Relaxed point defects in PbZrO3 (Pbam)

Each is one defect in a periodic cell, named by the atoms that it adds and removes. Nearby atoms may have rearranged, and its site needn't be the most stable one. Unless it was free, the lattice is the bulk crystal's, which may come from another functional.

Ca in place of one Zr atom (CaO48Pb16Zr15, charge -2), relaxed in r2SCAN:
80
Lattice="-5.9167 0 8.221 5.9167 0 8.221 0 11.8255 0" pbc="T T T"
O -0.186 9.005 1.786
O 0.224 2.538 1.895
Ca 1.378 4.449 2.002
Zr -1.455 7.423 2.069
O -0.084 11.716 2.429
O -0.026 6.12 2.51
Pb 1.164 1.564 3.915
Pb -1.741 4.536 4.049
Pb 1.632 7.264 3.963
O -1.366 1.761 4.113
O -1.695 7.859 4.129
O 1.311 9.996 4.114
Pb -1.192 10.439 4.134
O 1.736 3.97 4.231
O -2.888 5.879 5.673
O 2.994 5.896 5.842
O 0.016 5.929 5.944
O -0.021 11.791 5.864
O -2.934 11.784 6.03
Zr -1.431 7.385 6.149
Zr 1.541 10.36 6.133
O 2.995 11.789 6.05
Zr -1.525 1.47 6.153
Zr 4.383 1.461 6.156
Zr 1.426 4.438 6.17
Zr -4.392 10.358 6.181
O -2.815 3.038 6.429
O -3.201 8.68 6.394
O -0.171 8.98 6.422
O 0.145 2.844 6.457
O 3.11 3.03 6.549
O 2.809 8.765 6.454
O -4.036 4.918 8.066
O -1.175 1.098 8.227
O 4.736 1.085 8.209
Pb -4.711 1.502 8.222
Pb 1.226 1.522 8.177
Pb -1.786 4.367 8.21
Pb 4.151 4.37 8.182
O 1.821 4.809 8.235
O -1.789 7.088 8.206
O 4.157 7.054 8.237
Pb -4.198 7.385 8.221
Pb 1.76 7.45 8.178
Pb -1.202 10.302 8.166
Pb 4.672 10.284 8.209
O -4.735 10.703 8.224
O 1.17 10.678 8.218
O 0.252 2.772 10.049
O -2.615 3.114 10.034
O 3.161 3.082 9.985
O 2.712 8.723 10.027
O -0.224 9.06 10.032
O -3.151 8.737 10.087
Zr -1.523 1.434 10.262
Zr 4.364 1.446 10.259
Zr 1.426 4.438 10.276
Zr -1.416 7.39 10.281
Zr -4.409 10.339 10.285
Zr 1.501 10.353 10.269
O -3.04 0.061 10.402
O 0.02 5.918 10.37
O 2.916 11.807 10.445
O 2.982 5.889 10.678
O -2.9 6.011 10.745
O 0.001 11.823 10.678
Pb -1.877 4.407 12.181
Pb 1.157 1.458 12.295
O -1.349 1.813 12.335
O 1.643 4.049 12.301
O -1.448 7.795 12.34
O 1.301 9.974 12.343
Pb 1.773 7.4 12.36
Pb -1.153 10.283 12.362
O 0.036 0.029 14.024
Zr 1.423 4.44 14.348
O 0.091 6.003 14.257
Zr -1.438 7.364 14.354
O -0.222 9.054 14.633
O 0.135 2.87 14.65

Ca in place of one Zr atom (CaO48Pb16Zr15), loosely relaxed in r2SCAN:
80
Lattice="-5.9167 0 8.221 5.9167 0 8.221 0 11.8255 0" pbc="T T T"
O -0.29 9.095 1.751
O 0.201 2.565 1.89
Ca 1.334 4.497 2.079
Zr -1.438 7.434 2.092
O 0.036 11.709 2.573
O 0.305 6.498 2.741
Pb 1.973 7.406 3.809
Pb 1.196 1.57 3.985
O -1.351 1.774 4.123
O -1.769 7.832 4.134
O 1.419 9.515 4.146
Pb -1.344 10.441 4.08
O 1.746 3.975 4.258
Pb -1.801 4.462 4.262
O 2.608 6.298 5.627
O -3.021 5.93 5.737
O -0.025 11.715 5.778
O 2.92 0.005 5.983
O -0.178 5.785 6.03
O -2.944 11.804 5.992
Zr -1.51 1.449 6.155
Zr 4.357 1.45 6.177
Zr 1.372 4.456 6.165
Zr -1.44 7.383 6.151
Zr 1.516 10.327 6.159
Zr -4.392 10.362 6.173
O -2.755 3.082 6.36
O -3.155 8.722 6.421
O 0.197 2.801 6.45
O 3.218 3.164 6.472
O -0.115 8.896 6.485
O 2.92 8.891 6.622
O -4.121 4.834 8.096
O -1.177 1.076 8.222
O 4.741 1.095 8.219
Pb -4.708 1.563 8.224
Pb -1.832 4.348 8.224
O 1.885 4.819 8.198
O 4.196 6.984 8.231
O -1.799 7.083 8.227
Pb -4.202 7.398 8.183
Pb 1.756 7.438 8.16
Pb -1.211 10.292 8.16
Pb 4.6 10.292 8.155
O -4.662 10.667 8.24
O 1.181 10.669 8.214
Pb 1.228 1.544 8.25
Pb 4.189 4.329 8.26
O 0.2 2.838 10.014
O 3.088 2.966 9.959
O -2.672 3.065 10.097
O -3.252 8.597 10.122
O 2.726 8.669 10.05
O -0.243 9.082 10.065
Zr -1.321 7.362 10.218
Zr -4.447 10.33 10.237
Zr -1.521 1.413 10.261
Zr 4.392 1.448 10.288
Zr 1.481 4.426 10.272
Zr 1.527 10.354 10.269
O 0.122 5.97 10.361
O 3.079 11.66 10.446
O -2.941 11.743 10.478
O 3.136 5.798 10.63
O 0.08 0.033 10.651
O -2.832 5.98 10.763
Pb -1.864 4.274 12.186
O -1.322 1.779 12.341
O 1.65 4.065 12.303
Pb 1.788 7.442 12.331
O -1.65 7.861 12.316
O 1.357 9.975 12.334
Pb -1.18 10.367 12.289
Pb 1.159 1.492 12.397
O -0.005 11.806 14.051
O -0.143 5.858 14.229
Zr 1.348 4.466 14.363
Zr -1.448 7.425 14.388
O 0.201 2.774 14.601
O -0.15 8.959 14.616

Ca in place of one Zr atom (CaO48Pb16Zr15, charge -1, atomic moments summing to 0.9 μB), relaxed in r2SCAN:
80
Lattice="-5.9167 0 8.221 5.9167 0 8.221 0 11.8255 0" pbc="T T T"
O -0.061 8.896 1.702
O 0.266 2.446 1.914
Ca 1.351 4.441 1.979
Zr -1.467 7.44 2.056
O -0.258 11.567 2.471
O -0.125 6.053 2.593
Pb 1.199 1.589 3.947
Pb -1.733 4.523 3.981
Pb 1.558 7.196 4.036
O -1.384 1.778 4.101
O -1.635 8.05 4.119
O 1.299 9.983 4.121
O 1.721 3.983 4.214
Pb -1.099 10.391 4.3
O -2.85 5.908 5.621
O 3 5.895 5.828
O -0.002 11.799 5.801
O 0.06 5.993 5.924
O -2.822 11.661 5.935
O 3.026 11.768 6.036
Zr -1.536 1.496 6.131
Zr 4.401 1.48 6.146
Zr 1.424 4.427 6.166
Zr -1.447 7.379 6.18
Zr -4.4 10.364 6.183
Zr 1.579 10.358 6.168
O 0.113 2.852 6.409
O -2.865 3.008 6.407
O -3.265 8.633 6.37
O -0.239 9.061 6.379
O 3.073 3.014 6.547
O 2.79 8.741 6.452
O -4.022 4.925 8.045
O -1.204 1.124 8.206
O 4.727 1.095 8.219
Pb -4.708 1.482 8.215
Pb 1.225 1.499 8.193
Pb -1.778 4.381 8.207
Pb 4.148 4.358 8.158
O 1.804 4.801 8.229
O 4.184 7.04 8.234
O -1.772 7.085 8.19
Pb -4.218 7.367 8.235
Pb 1.757 7.447 8.227
Pb -1.216 10.293 8.228
O -4.72 10.745 8.225
O 1.169 10.722 8.201
Pb 4.674 10.281 8.251
O 2.831 8.846 9.944
O -0.101 8.953 9.93
O 3.208 3.14 10.019
O -2.585 3.17 10.038
O -3.022 8.858 10.039
O 0.293 2.715 10.096
Zr -1.568 1.422 10.249
Zr 4.34 1.437 10.271
Zr 1.416 4.46 10.269
O -0.071 5.839 10.35
Zr -1.427 7.402 10.302
Zr -4.401 10.303 10.289
Zr 1.489 10.342 10.279
O 2.749 0.128 10.425
O -3.18 0.162 10.389
O -0.111 11.751 10.639
O 2.924 5.97 10.667
O -2.97 6.067 10.719
Pb -1.875 4.405 12.121
Pb 1.174 1.473 12.162
O -1.403 1.802 12.32
O 1.624 4.07 12.289
O -1.386 7.794 12.336
O 1.285 9.982 12.333
Pb 1.674 7.394 12.465
Pb -1.172 10.318 12.452
O 0.056 0.049 14.031
O 0.162 6.075 14.236
Zr 1.422 4.424 14.331
Zr -1.447 7.356 14.357
O -0.248 9.085 14.619
O 0.073 2.938 14.665
